Relaxed structures: Cmcm ZrSi(010) on R-3m Bi(01-12)

8 cells of ZrSi(010) on 5 of Bi(01-12), with [10-1] along [4-3-11]; the film is strained by +0.7% and −4.7% in the plane and +0.7% along its normal. The learned potential PET-MAD placed the film on the substrate, for up to three pairs of terminations. DFT then relaxed up to 6 Å on each side of the interface, with the rest of the substrate held and the rest of the film rigid, and the same atoms of each slab alone.

The interface (40 Bi, 48 Si and 48 Zr atoms), relaxed in r2SCAN+rVV10:
136
Lattice="-9.0474 4.7916 0 -4.5237 -9.5832 0 0 0 40.32" pbc="T T F"
Bi -9.057 -6.556 7.391
Bi -4.533 -6.556 7.391
Bi -9.057 -1.764 7.391
Bi -4.533 -1.764 7.391
Bi -9.057 3.027 7.391
Bi -11.318 -4.536 7.454
Bi -6.794 -4.536 7.454
Bi -2.271 -4.536 7.454
Bi -6.794 0.256 7.454
Bi -2.271 0.256 7.454
Bi -9.055 -6.973 10.468
Bi -4.531 -6.974 10.468
Bi -11.317 -4.241 10.505
Bi -6.793 -4.241 10.505
Bi -2.27 -4.241 10.505
Bi -9.055 -2.182 10.468
Bi -4.531 -2.182 10.468
Bi -6.793 0.551 10.505
Bi -2.27 0.551 10.505
Bi -9.055 2.61 10.468
Bi -4.496 -6.643 13.733
Bi -8.984 2.892 13.749
Bi -9.022 -6.695 13.804
Bi -11.284 -4.648 13.799
Bi -6.766 -4.628 13.764
Bi -9.053 -1.844 13.831
Bi -6.815 0.205 13.788
Bi -2.296 -4.584 13.861
Bi -4.507 -1.883 13.869
Bi -2.256 0.151 13.861
Bi -4.549 -7.036 17.047
Bi -6.802 -4.372 16.977
Bi -9.001 -2.186 16.969
Bi -2.238 0.41 16.997
Bi -6.791 0.499 17.009
Bi -9.049 2.712 17.049
Bi -11.207 -4.339 17.109
Bi -4.629 -2.141 17.143
Bi -9.036 -6.925 17.176
Bi -2.271 -4.297 17.312
Si -8.709 3.724 19.637
Si -5.389 -7.043 19.672
Si -9.879 -4.638 19.653
Si -6.457 -3.444 19.67
Si -3.053 -2.236 19.668
Si -10.976 -1.076 19.654
Si -7.609 0.106 19.655
Si -4.156 1.303 19.671
Zr -12.149 -3.445 20.248
Zr -7.622 -5.821 20.295
Zr -8.726 -2.257 20.315
Zr -5.327 -1.066 20.308
Zr -1.925 0.11 20.33
Zr -9.858 1.339 20.301
Zr -6.441 2.498 20.34
Zr -4.205 -4.662 20.377
Zr -5.341 -7.04 22.429
Zr -9.874 -4.657 22.426
Zr -6.468 -3.46 22.434
Zr -3.083 -2.265 22.436
Zr -10.995 -1.044 22.419
Zr -7.599 0.143 22.428
Zr -4.208 1.345 22.433
Zr -8.731 3.722 22.416
Si -12.129 -3.452 23.042
Si -7.605 -5.847 23.058
Si -4.21 -4.655 23.087
Si -8.735 -2.257 23.065
Si -5.339 -1.057 23.066
Si -1.947 0.139 23.069
Si -9.862 1.337 23.062
Si -6.471 2.534 23.071
Si -4.775 -8.844 24.659
Si -9.299 -6.448 24.659
Si -5.906 -5.251 24.659
Si -2.514 -4.053 24.659
Si -10.43 -2.855 24.659
Si -7.037 -1.657 24.659
Si -3.645 -0.459 24.659
Si -8.168 1.937 24.659
Zr -7.037 -7.647 25.345
Zr -3.644 -6.449 25.345
Zr -11.561 -5.251 25.345
Zr -8.168 -4.054 25.345
Zr -4.775 -2.856 25.345
Zr -1.383 -1.658 25.345
Zr -9.299 -0.46 25.345
Zr -5.906 0.738 25.345
Zr -4.775 -8.844 27.416
Zr -9.299 -6.448 27.416
Zr -5.906 -5.25 27.416
Zr -2.514 -4.052 27.416
Zr -10.43 -2.854 27.416
Zr -7.037 -1.656 27.416
Zr -3.645 -0.459 27.416
Zr -8.168 1.937 27.416
Si -7.037 -7.646 28.1
Si -3.645 -6.448 28.1
Si -11.561 -5.25 28.1
Si -8.168 -4.052 28.1
Si -4.776 -2.854 28.1
Si -1.383 -1.657 28.1
Si -9.299 -0.459 28.1
Si -5.907 0.739 28.1
Si -5.339 -7.047 29.671
Si -9.863 -4.651 29.671
Si -6.47 -3.453 29.671
Si -3.077 -2.255 29.671
Si -10.994 -1.057 29.671
Si -7.601 0.141 29.671
Si -4.208 1.339 29.671
Si -8.732 3.735 29.671
Zr -7.601 -5.852 30.295
Zr -4.208 -4.654 30.295
Zr -12.125 -3.456 30.295
Zr -8.732 -2.258 30.295
Zr -5.339 -1.06 30.295
Zr -1.946 0.138 30.295
Zr -9.863 1.336 30.295
Zr -6.47 2.534 30.295
Zr -5.34 -7.05 32.462
Zr -9.864 -4.655 32.462
Zr -6.471 -3.457 32.462
Zr -3.079 -2.259 32.462
Zr -10.995 -1.061 32.462
Zr -7.602 0.137 32.462
Zr -4.21 1.335 32.462
Zr -8.733 3.731 32.462
Si -7.603 -5.853 33.022
Si -4.211 -4.655 33.022
Si -12.127 -3.457 33.022
Si -8.734 -2.259 33.022
Si -5.341 -1.061 33.022
Si -1.949 0.137 33.022
Si -9.865 1.335 33.022
Si -6.472 2.533 33.022

The strained slab of Cmcm ZrSi(010) alone (48 Si and 48 Zr atoms), relaxed in r2SCAN+rVV10:
96
Lattice="-9.0474 4.7916 0 -4.5237 -9.5832 0 0 0 26.88" pbc="T T F"
Si -5.353 -7.028 6.734
Si -9.877 -4.632 6.734
Si -6.484 -3.434 6.734
Si -3.091 -2.236 6.733
Si -11.008 -1.038 6.733
Si -7.615 0.16 6.733
Si -4.222 1.358 6.733
Si -8.746 3.754 6.733
Zr -7.615 -5.829 7.332
Zr -4.222 -4.632 7.332
Zr -12.139 -3.434 7.332
Zr -8.746 -2.236 7.332
Zr -5.353 -1.038 7.332
Zr -1.96 0.16 7.332
Zr -9.877 1.358 7.332
Zr -6.484 2.556 7.332
Zr -5.353 -7.027 9.504
Zr -9.876 -4.631 9.504
Zr -6.484 -3.433 9.504
Zr -3.091 -2.235 9.504
Zr -11.007 -1.037 9.504
Zr -7.615 0.161 9.504
Zr -4.222 1.359 9.504
Zr -8.745 3.754 9.504
Si -7.615 -5.829 10.113
Si -4.222 -4.631 10.113
Si -12.138 -3.433 10.113
Si -8.745 -2.235 10.113
Si -5.353 -1.037 10.113
Si -1.96 0.161 10.113
Si -9.876 1.358 10.113
Si -6.484 2.556 10.113
Si -4.787 -8.823 11.72
Si -9.311 -6.427 11.72
Si -5.918 -5.229 11.72
Si -2.525 -4.031 11.72
Si -10.442 -2.834 11.72
Si -7.049 -1.636 11.72
Si -3.656 -0.438 11.72
Si -8.18 1.958 11.72
Zr -7.049 -7.626 12.405
Zr -3.656 -6.428 12.405
Zr -11.573 -5.23 12.405
Zr -8.18 -4.032 12.405
Zr -4.787 -2.834 12.405
Zr -1.394 -1.637 12.405
Zr -9.311 -0.439 12.405
Zr -5.918 0.759 12.405
Zr -4.787 -8.823 14.476
Zr -9.311 -6.427 14.476
Zr -5.918 -5.229 14.476
Zr -2.526 -4.031 14.476
Zr -10.442 -2.833 14.476
Zr -7.049 -1.635 14.476
Zr -3.656 -0.437 14.476
Zr -8.18 1.959 14.476
Si -7.049 -7.625 15.16
Si -3.656 -6.427 15.16
Si -11.573 -5.229 15.16
Si -8.18 -4.031 15.16
Si -4.787 -2.833 15.16
Si -1.395 -1.635 15.16
Si -9.311 -0.437 15.16
Si -5.918 0.76 15.16
Si -5.351 -7.025 16.731
Si -9.875 -4.63 16.731
Si -6.482 -3.432 16.731
Si -3.089 -2.234 16.731
Si -11.006 -1.036 16.731
Si -7.613 0.162 16.731
Si -4.22 1.36 16.731
Si -8.744 3.756 16.731
Zr -7.613 -5.83 17.356
Zr -4.22 -4.633 17.356
Zr -12.136 -3.435 17.356
Zr -8.744 -2.237 17.356
Zr -5.351 -1.039 17.356
Zr -1.958 0.159 17.356
Zr -9.875 1.357 17.356
Zr -6.482 2.555 17.356
Zr -5.352 -7.029 19.522
Zr -9.876 -4.633 19.522
Zr -6.483 -3.436 19.522
Zr -3.091 -2.238 19.522
Zr -11.007 -1.04 19.522
Zr -7.614 0.158 19.522
Zr -4.221 1.356 19.522
Zr -8.745 3.752 19.522
Si -7.615 -5.831 20.082
Si -4.223 -4.633 20.082
Si -12.139 -3.436 20.082
Si -8.746 -2.238 20.082
Si -5.353 -1.04 20.082
Si -1.961 0.158 20.082
Si -9.877 1.356 20.082
Si -6.484 2.554 20.082
